Relaxed structures: Fd-3m Bi2Ir2O7(100) on Ia-3 In2O3(100)

2 cells of Bi2Ir2O7(100) on 1 of In2O3(100), with [010] along [001]; the film is strained by −1.5% and −1.5% in the plane and +1.6% along its normal. The learned potential PET-MAD placed the film on the substrate, for up to three pairs of terminations. DFT then relaxed up to 6 Å on each side of the interface, with the rest of the substrate held and the rest of the film rigid, and the same atoms of each slab alone.

The strained slab of Fd-3m Bi2Ir2O7(100) alone (20 Bi, 20 Ir and 70 O atoms), relaxed in r2SCAN+rVV10:
110
Lattice="10.1503 0 0 0 10.1503 0 0 0 26.88" pbc="T T F"
O 1.277 7.486 6.01
Bi 0.533 1.65 7.563
Bi 5.63 6.713 7.563
Ir 1.245 7.391 7.701
O 1.963 3.029 8.183
O 7.004 8.147 8.182
O 4.944 0.985 8.286
O 7.537 0.949 8.569
Ir 6.309 2.347 8.649
O 4.916 3.583 8.575
O 2.045 0.334 8.689
O 9.436 3.147 8.666
O 7.132 5.463 8.667
O 2.204 6.216 8.726
O 4.308 8.23 8.683
O 0.076 8.334 8.756
O 9.848 0.774 9.339
O 4.772 5.9 9.354
Bi 3.332 1.906 9.588
Bi 5.869 9.517 9.587
Bi 0.905 4.298 9.838
Bi 8.273 7.095 9.839
Ir 8.481 1.976 10.012
Ir 5.955 4.513 10.015
Ir 3.426 7.092 10.08
Ir 0.908 9.607 10.086
O 2.127 8.309 10.879
O 7.3 3.326 10.958
O 9.723 5.754 10.994
O 4.624 0.657 11.103
O 1.711 0.705 11.326
O 7.634 0.742 11.332
O 9.764 2.811 11.261
O 4.71 3.666 11.328
O 2.575 5.819 11.342
O 6.789 5.793 11.269
O 4.667 7.895 11.328
O 9.78 8.754 11.34
O 2.075 3.29 11.704
O 7.25 8.266 11.707
Bi 5.915 1.952 12.472
Bi 0.846 7.033 12.506
Ir 0.872 1.97 12.575
Ir 3.4 4.502 12.572
Bi 8.51 4.555 12.586
Ir 5.938 7.053 12.574
Bi 3.446 9.638 12.567
Ir 8.472 9.58 12.573
O 9.74 0.693 13.403
O 4.665 5.768 13.403
O 7.203 0.25 13.86
O 2.121 1.145 13.859
O 0.029 3.236 13.853
O 4.216 3.243 13.866
O 7.197 3.236 13.866
O 2.128 5.325 13.86
O 7.197 6.22 13.859
O 2.122 8.311 13.866
O 5.104 8.311 13.853
O 9.291 8.318 13.866
O 4.66 0.699 14.312
O 9.736 5.775 14.312
Ir 3.388 1.974 15.148
Ir 0.877 4.482 15.141
Ir 8.463 7.049 15.148
Ir 5.953 9.557 15.141
Bi 8.515 1.918 15.197
Bi 3.44 6.993 15.197
Bi 5.908 4.526 15.255
Bi 0.832 9.601 15.255
O 2.131 3.229 15.964
O 7.206 8.304 15.964
O 2.591 0.649 16.39
O 6.786 0.685 16.421
O 4.708 2.769 16.39
O 9.751 3.647 16.422
O 7.666 5.725 16.39
O 1.711 5.76 16.421
O 9.783 7.844 16.39
O 4.676 8.722 16.422
O 9.706 0.726 16.713
O 4.631 5.801 16.713
O 7.192 3.24 16.886
O 2.117 8.315 16.886
Ir 5.945 1.927 17.676
Ir 8.509 4.484 17.676
Ir 0.87 7.002 17.676
Ir 3.434 9.559 17.676
Bi 0.833 2.045 18.096
Bi 3.307 4.523 18.095
Bi 5.909 7.12 18.096
Bi 8.382 9.598 18.095
O 4.735 0.622 18.405
O 9.81 5.697 18.405
O 2.349 0.229 19.097
O 7.103 1.042 19.06
O 5.117 3.002 19.099
O 9.392 3.328 19.059
O 7.425 5.304 19.097
O 2.028 6.117 19.06
O 0.042 8.077 19.099
O 4.317 8.403 19.059
O 9.9 0.528 19.527
O 4.825 5.603 19.527
O 1.948 3.408 19.629
O 7.023 8.483 19.629
Ir 6.122 4.304 19.935
Ir 1.046 9.379 19.935
Bi 0.536 4.825 20.175
Bi 5.611 9.901 20.175

The interface (20 Bi, 64 In, 20 Ir and 166 O atoms), relaxed in r2SCAN+rVV10:
270
Lattice="10.1503 0 0 0 10.1503 0 0 0 50.4" pbc="T T F"
O 6.409 3.886 7.602
O 8.836 6.259 7.601
In 5.575 2.577 8.81
In 7.619 5.078 8.833
In 9.663 7.572 8.811
In 2.544 0 9.363
O 3.721 1.761 9.504
O 1.368 8.387 9.501
O 8.963 3.626 9.844
O 6.267 6.527 9.841
O 6.556 1.081 9.869
O 8.681 9.07 9.865
O 1.162 1.143 10.349
O 9.039 6.376 10.449
O 3.92 9.009 10.354
O 6.185 3.774 10.452
In 7.704 2.471 11.114
In 7.526 7.684 11.112
In 5.189 0.315 11.216
In 10.041 9.839 11.215
In 2.545 2.448 11.265
In 9.93 4.764 11.297
In 5.3 5.39 11.294
In 2.536 7.704 11.266
O 3.901 3.886 12.129
O 1.177 6.267 12.131
O 9.044 1.218 12.215
O 6.186 8.935 12.215
O 3.561 1.08 12.521
O 1.169 3.529 12.468
O 3.909 6.622 12.469
O 1.516 9.072 12.521
O 8.54 3.906 12.648
O 6.691 6.246 12.647
O 6.309 1.545 12.672
O 8.921 8.608 12.672
In 7.613 0.001 13.432
In 2.538 5.075 13.377
In 4.769 2.532 13.735
In 0.306 7.62 13.736
In 9.796 2.534 13.752
In 5.43 7.617 13.751
In 2.538 0 14.095
In 7.613 5.076 14.125
O 8.582 1.111 14.943
O 1.201 1.568 14.853
O 6.276 3.507 14.853
O 3.507 3.964 14.943
O 1.568 6.186 14.943
O 8.949 6.643 14.853
O 3.874 8.582 14.853
O 6.643 9.04 14.943
O 3.964 1.201 15.31
O 9.04 3.874 15.31
O 6.186 6.276 15.31
O 1.111 8.949 15.31
In 0 0.34 16.28
In 2.538 2.538 16.28
In 7.613 2.538 16.28
In 5.075 4.735 16.28
In 0 5.415 16.28
In 2.538 7.613 16.28
In 7.613 7.613 16.28
In 5.075 9.81 16.28
O 6.186 1.201 17.25
O 1.111 3.874 17.25
O 3.964 6.276 17.25
O 9.04 8.949 17.25
O 1.568 1.111 17.617
O 6.643 3.964 17.617
O 8.582 6.186 17.617
O 3.507 9.04 17.617
O 8.949 1.568 17.707
O 3.874 3.507 17.707
O 1.201 6.643 17.707
O 6.276 8.582 17.707
In 7.613 0 18.477
In 2.538 5.075 18.477
In 0.34 2.538 18.817
In 5.415 2.538 18.817
In 4.735 7.613 18.817
In 9.81 7.613 18.817
In 2.538 0 19.158
In 7.613 5.075 19.158
O 3.874 1.568 19.928
O 8.949 3.507 19.928
O 6.276 6.643 19.928
O 1.201 8.582 19.928
O 6.643 1.111 20.018
O 1.568 3.964 20.018
O 3.507 6.186 20.018
O 8.582 9.04 20.018
O 1.111 1.201 20.385
O 6.186 3.874 20.385
O 9.04 6.276 20.385
O 3.964 8.949 20.385
In 5.075 0.34 21.355
In 2.538 2.538 21.355
In 7.613 2.538 21.355
In 0 4.735 21.355
In 5.075 5.415 21.355
In 2.538 7.613 21.355
In 7.613 7.613 21.355
In 0 9.81 21.355
O 9.04 1.201 22.325
O 3.964 3.874 22.325
O 1.111 6.276 22.325
O 6.186 8.949 22.325
O 3.507 1.111 22.692
O 8.582 3.964 22.692
O 6.643 6.186 22.692
O 1.568 9.04 22.692
O 6.276 1.568 22.782
O 1.201 3.507 22.782
O 3.874 6.643 22.782
O 8.949 8.582 22.782
In 7.609 0.004 23.547
In 2.536 5.073 23.508
In 4.708 2.496 23.904
In 9.848 2.525 23.914
In 0.352 7.643 23.902
In 5.375 7.646 23.903
In 7.626 5.085 24.219
In 2.531 10.146 24.241
O 1.229 1.548 25.048
O 3.452 3.899 24.984
O 1.607 6.24 24.99
O 8.636 1.102 25.079
O 6.277 3.493 25.07
O 8.956 6.668 25.135
O 3.832 8.588 25.054
O 6.566 9.08 25.059
O 6.286 6.279 25.439
O 3.975 1.131 25.476
O 8.936 3.888 25.478
O 1.071 8.99 25.465
In 4.969 4.809 26.18
In 0.124 5.357 26.252
In 7.576 2.396 26.371
In 7.591 7.782 26.368
In 0.027 0.387 26.508
In 2.438 7.72 26.521
In 2.64 2.372 26.571
In 4.971 9.735 26.581
O 1.078 3.724 27.115
O 4.032 6.418 27.141
O 6.275 1.073 27.308
O 8.892 9.106 27.327
O 4.124 3.545 27.589
O 1.085 6.535 27.676
O 6.196 8.366 27.887
O 1.436 1.084 27.973
O 8.842 1.845 28.03
In 2.626 5.041 27.969
O 3.417 9.025 28.006
In 7.554 0.003 28.54
In 0.352 2.565 29.13
In 4.57 7.698 29.23
O 2.088 3.716 29.483
O 3.25 6.142 29.666
Bi 1.674 9.603 29.863
Bi 6.551 4.418 30.177
O 3.008 0.864 30.707
Ir 1.934 5.213 30.729
O 8.01 5.815 30.742
O 5.598 8.883 30.712
O 9.096 8.967 30.851
O 0.305 1.109 30.971
Ir 7.411 9.656 31.034
O 0.498 3.826 31.182
O 3.185 8.264 31.228
O 8.035 3.198 31.309
O 5.363 5.973 31.309
O 0.724 6.493 31.301
O 6.253 0.98 31.451
O 3.091 4.035 31.619
O 5.6 3.506 31.919
O 1.088 9.091 32.022
Bi 4.276 9.934 32.175
Bi 1.809 2.187 32.284
Bi 9.236 4.835 32.388
Bi 6.914 7.189 32.384
Ir 9.597 9.978 32.508
Ir 1.924 7.426 32.603
Ir 6.934 2.306 32.688
Ir 4.432 4.84 32.739
O 8.254 1.051 33.434
O 3.166 6.125 33.526
O 5.698 8.607 33.652
O 0.593 3.595 33.765
O 8.767 8.708 33.839
O 7.765 3.593 33.921
O 5.756 5.698 33.884
O 0.672 6.607 33.932
O 2.783 8.633 33.914
O 0.565 0.657 33.952
O 5.741 1.472 34.002
O 3.606 3.631 34.031
O 3.155 1.054 34.381
O 8.164 6.225 34.386
Bi 1.863 4.85 35.111
Bi 6.992 9.907 35.055
Ir 4.424 2.302 35.215
Bi 9.553 2.337 35.168
Ir 6.98 4.878 35.205
Ir 9.529 7.406 35.173
Bi 4.434 7.484 35.167
Ir 1.901 9.941 35.178
O 5.7 3.584 36.018
O 0.625 8.659 36.018
O 1.063 1.051 36.469
O 5.251 1.058 36.481
O 8.232 1.051 36.481
O 3.163 3.14 36.476
O 8.231 4.035 36.475
O 0.176 6.133 36.481
O 3.157 6.126 36.481
O 6.139 6.126 36.469
O 8.238 8.216 36.476
O 3.156 9.11 36.475
O 0.62 3.59 36.928
O 5.695 8.665 36.928
Ir 1.912 2.297 37.756
Bi 4.475 4.808 37.812
Ir 9.497 4.864 37.763
Ir 6.987 7.373 37.756
Ir 4.422 9.94 37.763
Bi 9.55 9.883 37.812
Bi 6.942 2.341 37.871
Bi 1.867 7.416 37.871
O 3.166 1.044 38.579
O 8.241 6.119 38.579
O 5.743 0.584 39.005
O 0.635 1.462 39.037
O 8.701 3.54 39.006
O 2.745 3.575 39.037
O 0.668 5.659 39.005
O 5.71 6.537 39.037
O 3.626 8.615 39.006
O 7.821 8.65 39.037
O 5.666 3.616 39.329
O 0.591 8.691 39.329
O 8.227 1.056 39.502
O 3.151 6.131 39.502
Ir 9.544 2.3 40.291
Ir 1.905 4.817 40.291
Ir 4.469 7.375 40.291
Ir 6.98 9.892 40.291
Bi 4.341 2.338 40.711
Bi 6.943 4.935 40.712
Bi 9.416 7.413 40.711
Bi 1.868 10.01 40.712
O 0.695 3.512 41.021
O 5.77 8.587 41.021
O 6.152 0.817 41.715
O 0.276 1.143 41.675
O 8.459 3.12 41.712
O 3.063 3.932 41.676
O 1.076 5.892 41.715
O 5.351 6.218 41.675
O 3.384 8.195 41.712
O 8.138 9.008 41.676
O 5.86 3.419 42.142
O 0.785 8.494 42.142
O 2.983 1.223 42.244
O 8.058 6.298 42.244
Ir 7.157 2.119 42.551
Ir 2.081 7.194 42.551
Bi 1.571 2.641 42.791
Bi 6.646 7.716 42.791
